Relaxed surfaces of ReMo2Si6 (I4/mmm)

Miller indices refer to the conventional cell with roughly a = 3.2 Å, c = 23.4 Å. A slab's termination, or an adsorbate's site, needn't be the most stable one. Unless it was free, the lattice is the bulk crystal's, which may come from another functional.

A (110) slab (8 Mo, 4 Re and 24 Si atoms), relaxed in RPBE:
36
Lattice="4.556 0 0 -2.278 11.8316 0 0 0 21.4139" pbc="T T F"
Si 2.278 1.237 7.242
Si -0.002 2.622 7.227
Si 2.28 9.21 7.227
Si 0 10.595 7.242
Si 0.001 5.217 7.271
Si 2.277 6.614 7.271
Mo 2.277 3.901 7.376
Mo 0.001 7.93 7.376
Re 0 0 7.521
Si 2.278 2.632 9.531
Si 2.278 5.24 9.538
Si 0 6.591 9.538
Si 0 9.199 9.531
Re 2.278 0 9.633
Si 0 1.311 9.573
Mo 0 3.917 9.582
Mo 2.278 7.914 9.582
Si 2.278 10.52 9.573
Re 0 0 11.781
Si 2.278 1.311 11.841
Mo 2.278 3.917 11.832
Mo 0 7.914 11.832
Si 0 10.52 11.841
Si 0 2.632 11.883
Si 0 5.24 11.876
Si 2.278 6.591 11.876
Si 2.278 9.199 11.883
Re 2.278 0 13.893
Mo -0.001 3.901 14.038
Mo 2.279 7.93 14.038
Si 2.279 5.217 14.143
Si -0.001 6.614 14.143
Si 0 1.237 14.172
Si 2.276 2.622 14.187
Si 0.002 9.21 14.187
Si 2.278 10.595 14.172

A (110) slab with C added as an adsorbate (1 C, 16 Mo, 8 Re and 48 Si atoms), relaxed in RPBE with the first 36 atoms held:
73
Lattice="9.1119 0 0 -2.278 11.8316 0 0 0 21.4139" pbc="T T F"
Si 2.278 1.237 5.992
Si 6.834 1.237 5.992
Si -0.002 2.622 5.977
Si 4.554 2.622 5.977
Si 0.001 5.217 6.021
Si 4.557 5.217 6.021
Si 2.277 6.614 6.021
Si 6.833 6.614 6.021
Si 2.28 9.21 5.977
Si 6.836 9.21 5.977
Si 0 10.595 5.992
Si 4.556 10.595 5.992
Mo 2.277 3.901 6.126
Mo 6.833 3.901 6.126
Mo 0.001 7.93 6.126
Mo 4.557 7.93 6.126
Re 0 0 6.271
Re 4.556 0 6.271
Si 0 1.311 8.323
Si 4.556 1.311 8.323
Si 2.278 2.632 8.281
Si 6.834 2.632 8.281
Mo 0 3.917 8.332
Mo 4.555 3.917 8.332
Si 2.278 5.24 8.288
Si 6.834 5.24 8.288
Si 0 6.591 8.288
Si 4.556 6.591 8.288
Mo 2.278 7.914 8.332
Mo 6.834 7.914 8.332
Si 0 9.199 8.281
Si 4.556 9.199 8.281
Si 2.278 10.52 8.323
Si 6.834 10.52 8.323
Re 2.278 0 8.383
Re 6.834 0 8.383
Re 0 0 10.528
Re 4.556 0 10.527
Si 2.271 1.319 10.591
Si 6.826 1.318 10.595
Si -0.012 2.638 10.642
Si 4.543 2.625 10.616
Mo 2.264 3.913 10.572
Mo 6.819 3.909 10.593
Si 4.543 5.242 10.617
Si -0.001 5.252 10.636
Si 2.29 6.59 10.618
Si 6.836 6.58 10.635
Mo 0.015 7.922 10.592
Mo 4.57 7.919 10.572
Si 2.291 9.207 10.616
Si 6.845 9.193 10.643
Si 0.008 10.514 10.594
Si 4.563 10.513 10.59
Re 2.255 0 12.639
Re 6.857 0 12.64
Mo 4.487 3.858 12.768
Mo -0.035 3.993 12.809
Mo 6.869 7.84 12.809
Mo 2.346 7.975 12.768
Si 4.537 1.235 12.913
Si -0.013 1.266 12.891
Si 2.204 2.627 12.933
Si 2.31 5.219 12.893
Si 4.52 6.613 12.895
Si 4.63 9.207 12.931
Si 2.297 10.598 12.913
Si 6.847 10.57 12.891
Si 6.784 2.593 12.995
Si 6.573 5.126 12.955
Si 0.257 6.717 12.966
Si 0.047 9.241 12.993
C 7.972 5.915 13.759

A (110) slab with C added as an adsorbate (1 C, 16 Mo, 8 Re and 48 Si atoms), relaxed in RPBE with the first 36 atoms held:
73
Lattice="9.1119 0 0 -2.278 11.8316 0 0 0 21.4139" pbc="T T F"
Si 2.278 1.237 5.992
Si 6.834 1.237 5.992
Si -0.002 2.622 5.977
Si 4.554 2.622 5.977
Si 0.001 5.217 6.021
Si 4.557 5.217 6.021
Si 2.277 6.614 6.021
Si 6.833 6.614 6.021
Si 2.28 9.21 5.977
Si 6.836 9.21 5.977
Si 0 10.595 5.992
Si 4.556 10.595 5.992
Mo 2.277 3.901 6.126
Mo 6.833 3.901 6.126
Mo 0.001 7.93 6.126
Mo 4.557 7.93 6.126
Re 0 0 6.271
Re 4.556 0 6.271
Si 0 1.311 8.323
Si 4.556 1.311 8.323
Si 2.278 2.632 8.281
Si 6.834 2.632 8.281
Mo 0 3.917 8.332
Mo 4.555 3.917 8.332
Si 2.278 5.24 8.288
Si 6.834 5.24 8.288
Si 0 6.591 8.288
Si 4.556 6.591 8.288
Mo 2.278 7.914 8.332
Mo 6.834 7.914 8.332
Si 0 9.199 8.281
Si 4.556 9.199 8.281
Si 2.278 10.52 8.323
Si 6.834 10.52 8.323
Re 2.278 0 8.383
Re 6.834 0 8.383
Re 2.245 11.828 10.543
Si 2.278 1.321 10.604
Si 6.821 1.308 10.58
Si 0.006 2.63 10.641
Si 4.565 2.645 10.623
Mo 2.291 3.928 10.597
Mo 6.85 3.923 10.566
Si 0.009 5.242 10.636
Si 4.571 5.255 10.611
Si 2.285 6.587 10.623
Si 6.839 6.588 10.616
Mo -0.002 7.91 10.582
Mo 4.557 7.913 10.568
Si 2.271 9.198 10.625
Si 6.827 9.196 10.625
Si -0.012 10.513 10.606
Si 4.545 10.508 10.576
Re -2.278 11.827 10.555
Re 4.498 11.797 12.629
Re 2.267 0.071 12.702
Mo 0.025 3.836 12.807
Mo 4.635 3.953 12.768
Mo 2.271 7.933 12.775
Mo 6.84 7.927 12.775
Si 8.826 1.192 12.938
Si 4.592 1.26 12.906
Si 6.806 2.652 12.91
Si 6.907 5.239 12.874
Si 2.323 5.272 12.944
Si 0.009 6.611 12.895
Si 4.561 6.629 12.898
Si 0 9.218 12.913
Si 4.546 9.19 12.923
Si 6.776 10.539 12.918
Si 2.239 10.585 12.91
Si 2.516 2.806 13.02
C 1.243 1.744 13.72

A (110) slab with O added as an adsorbate (16 Mo, 1 O, 8 Re and 48 Si atoms), relaxed in RPBE with the first 36 atoms held:
73
Lattice="9.1119 0 0 -2.278 11.8316 0 0 0 21.4139" pbc="T T F"
Si 2.278 1.237 5.992
Si 6.834 1.237 5.992
Si -0.002 2.622 5.977
Si 4.554 2.622 5.977
Si 0.001 5.217 6.021
Si 4.557 5.217 6.021
Si 2.277 6.614 6.021
Si 6.833 6.614 6.021
Si 2.28 9.21 5.977
Si 6.836 9.21 5.977
Si 0 10.595 5.992
Si 4.556 10.595 5.992
Mo 2.277 3.901 6.126
Mo 6.833 3.901 6.126
Mo 0.001 7.93 6.126
Mo 4.557 7.93 6.126
Re 0 0 6.271
Re 4.556 0 6.271
Si 0 1.311 8.323
Si 4.556 1.311 8.323
Si 2.278 2.632 8.281
Si 6.834 2.632 8.281
Mo 0 3.917 8.332
Mo 4.555 3.917 8.332
Si 2.278 5.24 8.288
Si 6.834 5.24 8.288
Si 0 6.591 8.288
Si 4.556 6.591 8.288
Mo 2.278 7.914 8.332
Mo 6.834 7.914 8.332
Si 0 9.199 8.281
Si 4.556 9.199 8.281
Si 2.278 10.52 8.323
Si 6.834 10.52 8.323
Re 2.278 0 8.383
Re 6.834 0 8.383
Re 4.564 0 10.493
Re 0.008 0 10.577
Si 2.286 1.305 10.61
Si 6.829 1.323 10.574
Si 0.007 2.625 10.637
Si 4.556 2.634 10.617
Mo 2.272 3.917 10.586
Mo 6.835 3.925 10.586
Si -0.005 5.235 10.641
Si 4.556 5.243 10.618
Si 2.277 6.585 10.623
Si 6.83 6.601 10.636
Mo -0.004 7.911 10.594
Mo 4.557 7.91 10.578
Si 2.279 9.196 10.617
Si 6.842 9.207 10.637
Si 0.009 10.526 10.611
Si 4.551 10.51 10.573
Re 6.762 0 12.608
Re 2.402 0 12.683
Mo -0.014 3.862 12.802
Mo 4.553 3.911 12.769
Mo 2.277 7.92 12.77
Mo 6.82 7.97 12.801
Si 4.552 1.261 12.87
Si 2.291 2.622 12.922
Si 6.786 2.629 12.943
Si 2.267 5.195 12.9
Si 6.834 5.226 12.899
Si -0.003 6.63 12.916
Si 4.55 6.614 12.883
Si 0.013 9.21 12.928
Si 4.511 9.205 12.933
Si 2.273 10.57 12.867
Si -0.175 1.275 13.005
Si 6.664 10.56 13.005
O 0.672 0.004 14.012

A (110) slab with O added as an adsorbate (16 Mo, 1 O, 8 Re and 48 Si atoms), relaxed in RPBE with the first 36 atoms held:
73
Lattice="9.1119 0 0 -2.278 11.8316 0 0 0 21.4139" pbc="T T F"
Si 2.278 1.237 5.992
Si 6.834 1.237 5.992
Si -0.002 2.622 5.977
Si 4.554 2.622 5.977
Si 0.001 5.217 6.021
Si 4.557 5.217 6.021
Si 2.277 6.614 6.021
Si 6.833 6.614 6.021
Si 2.28 9.21 5.977
Si 6.836 9.21 5.977
Si 0 10.595 5.992
Si 4.556 10.595 5.992
Mo 2.277 3.901 6.126
Mo 6.833 3.901 6.126
Mo 0.001 7.93 6.126
Mo 4.557 7.93 6.126
Re 0 0 6.271
Re 4.556 0 6.271
Si 0 1.311 8.323
Si 4.556 1.311 8.323
Si 2.278 2.632 8.281
Si 6.834 2.632 8.281
Mo 0 3.917 8.332
Mo 4.555 3.917 8.332
Si 2.278 5.24 8.288
Si 6.834 5.24 8.288
Si 0 6.591 8.288
Si 4.556 6.591 8.288
Mo 2.278 7.914 8.332
Mo 6.834 7.914 8.332
Si 0 9.199 8.281
Si 4.556 9.199 8.281
Si 2.278 10.52 8.323
Si 6.834 10.52 8.323
Re 2.278 0 8.383
Re 6.834 0 8.383
Re 0.005 0.001 10.545
Re 4.55 0.001 10.536
Mo 4.545 7.912 10.542
Si 2.279 1.305 10.612
Si 6.835 1.318 10.592
Si 4.556 2.63 10.631
Mo 2.276 3.917 10.59
Mo 6.836 3.922 10.59
Si -0.006 5.233 10.608
Si 4.553 5.238 10.608
Si 2.281 6.592 10.614
Si 6.813 6.593 10.618
Mo -0.013 7.911 10.632
Si 2.283 9.201 10.625
Si 6.815 9.198 10.631
Si -0.01 10.527 10.583
Si 4.554 10.523 10.577
Si 0.004 2.637 10.652
Re 6.841 0.007 12.632
Re 0.007 11.787 12.675
Mo 0.014 3.936 12.809
Mo 4.556 3.901 12.775
Si 4.582 6.581 12.824
Mo 2.382 7.931 12.766
Mo 6.793 7.93 12.787
Si 0.001 1.234 12.941
Si 4.571 1.236 12.924
Si 2.322 5.243 12.889
Si 6.836 5.241 12.891
Si 0.036 6.572 12.903
Si 0.084 9.242 12.931
Si 4.584 9.232 12.862
Si 2.324 10.59 12.941
Si 6.814 10.583 12.937
Si 2.284 2.62 12.95
Si 6.841 2.638 12.967
O -0.467 7.909 14.074

A (110) slab with O added as an adsorbate (16 Mo, 1 O, 8 Re and 48 Si atoms), relaxed in RPBE with the first 36 atoms held:
73
Lattice="9.1119 0 0 -2.278 11.8316 0 0 0 21.4139" pbc="T T F"
Si 2.278 1.237 5.992
Si 6.834 1.237 5.992
Si -0.002 2.622 5.977
Si 4.554 2.622 5.977
Si 0.001 5.217 6.021
Si 4.557 5.217 6.021
Si 2.277 6.614 6.021
Si 6.833 6.614 6.021
Si 2.28 9.21 5.977
Si 6.836 9.21 5.977
Si 0 10.595 5.992
Si 4.556 10.595 5.992
Mo 2.277 3.901 6.126
Mo 6.833 3.901 6.126
Mo 0.001 7.93 6.126
Mo 4.557 7.93 6.126
Re 0 0 6.271
Re 4.556 0 6.271
Si 0 1.311 8.323
Si 4.556 1.311 8.323
Si 2.278 2.632 8.281
Si 6.834 2.632 8.281
Mo 0 3.917 8.332
Mo 4.555 3.917 8.332
Si 2.278 5.24 8.288
Si 6.834 5.24 8.288
Si 0 6.591 8.288
Si 4.556 6.591 8.288
Mo 2.278 7.914 8.332
Mo 6.834 7.914 8.332
Si 0 9.199 8.281
Si 4.556 9.199 8.281
Si 2.278 10.52 8.323
Si 6.834 10.52 8.323
Re 2.278 0 8.383
Re 6.834 0 8.383
Re 4.554 0.003 10.528
Re 6.833 11.825 10.512
Si 2.275 1.325 10.591
Si 6.824 1.313 10.583
Si -0.006 2.622 10.613
Si 4.544 2.641 10.632
Mo 2.267 3.923 10.606
Mo 6.825 3.911 10.571
Si 4.552 5.249 10.627
Si 2.274 6.591 10.648
Si 6.844 6.584 10.629
Mo 0.011 7.911 10.595
Mo 4.576 7.919 10.579
Si 2.29 9.211 10.612
Si 6.843 9.195 10.63
Si 0.002 10.519 10.583
Si 4.561 10.516 10.59
Si -0.011 5.238 10.67
Re 2.25 0.011 12.63
Re 6.839 0.006 12.632
Mo -0.092 3.839 12.814
Mo 4.531 3.904 12.791
Mo 6.892 7.924 12.791
Mo 2.336 7.986 12.761
Si -0.021 1.245 12.87
Si 4.528 1.251 12.909
Si 6.801 2.601 12.901
Si 6.826 5.219 12.88
Si 4.627 6.641 12.909
Si 4.603 9.229 12.945
Si 0.023 9.276 12.946
Si 2.294 10.625 12.927
Si 6.833 10.597 12.893
Si 2.271 2.608 12.981
Si 2.435 5.346 12.971
Si 0.079 6.782 13.091
O 0.902 5.342 13.942

A (110) slab with O added as an adsorbate (16 Mo, 1 O, 8 Re and 48 Si atoms), relaxed in RPBE with the first 36 atoms held:
73
Lattice="9.1119 0 0 -2.278 11.8316 0 0 0 21.4139" pbc="T T F"
Si 2.278 1.237 5.992
Si 6.834 1.237 5.992
Si -0.002 2.622 5.977
Si 4.554 2.622 5.977
Si 0.001 5.217 6.021
Si 4.557 5.217 6.021
Si 2.277 6.614 6.021
Si 6.833 6.614 6.021
Si 2.28 9.21 5.977
Si 6.836 9.21 5.977
Si 0 10.595 5.992
Si 4.556 10.595 5.992
Mo 2.277 3.901 6.126
Mo 6.833 3.901 6.126
Mo 0.001 7.93 6.126
Mo 4.557 7.93 6.126
Re 0 0 6.271
Re 4.556 0 6.271
Si 0 1.311 8.323
Si 4.556 1.311 8.323
Si 2.278 2.632 8.281
Si 6.834 2.632 8.281
Mo 0 3.917 8.332
Mo 4.555 3.917 8.332
Si 2.278 5.24 8.288
Si 6.834 5.24 8.288
Si 0 6.591 8.288
Si 4.556 6.591 8.288
Mo 2.278 7.914 8.332
Mo 6.834 7.914 8.332
Si 0 9.199 8.281
Si 4.556 9.199 8.281
Si 2.278 10.52 8.323
Si 6.834 10.52 8.323
Re 2.278 0 8.383
Re 6.834 0 8.383
Re 0.002 0.009 10.548
Re 4.554 0.001 10.53
Si 2.279 1.314 10.586
Si 6.832 1.314 10.586
Si 4.555 2.634 10.615
Si 0 2.652 10.631
Mo 2.251 3.918 10.595
Mo 6.86 3.916 10.595
Si -0.001 5.234 10.615
Si 4.556 5.24 10.612
Si 2.281 6.592 10.619
Si 6.831 6.589 10.619
Mo -0.001 7.904 10.603
Mo 4.558 7.917 10.574
Si 2.281 9.198 10.631
Si 6.831 9.198 10.633
Si 0.002 10.519 10.597
Si 4.554 10.521 10.591
Re 2.277 0.008 12.643
Re 6.835 0.006 12.64
Mo 4.555 3.896 12.758
Mo 2.285 7.922 12.779
Mo 6.827 7.918 12.778
Si 0 1.194 12.895
Si 4.556 1.223 12.924
Si 2.345 2.603 12.914
Si 6.767 2.604 12.918
Si 2.356 5.248 12.881
Si 6.756 5.245 12.882
Si 0 6.645 12.901
Si 4.556 6.626 12.902
Si 4.553 9.217 12.932
Si 2.278 10.582 12.931
Si 6.834 10.563 12.937
Si 0.004 9.22 12.967
Mo 0.001 3.896 13.219
O 0.002 3.915 14.942
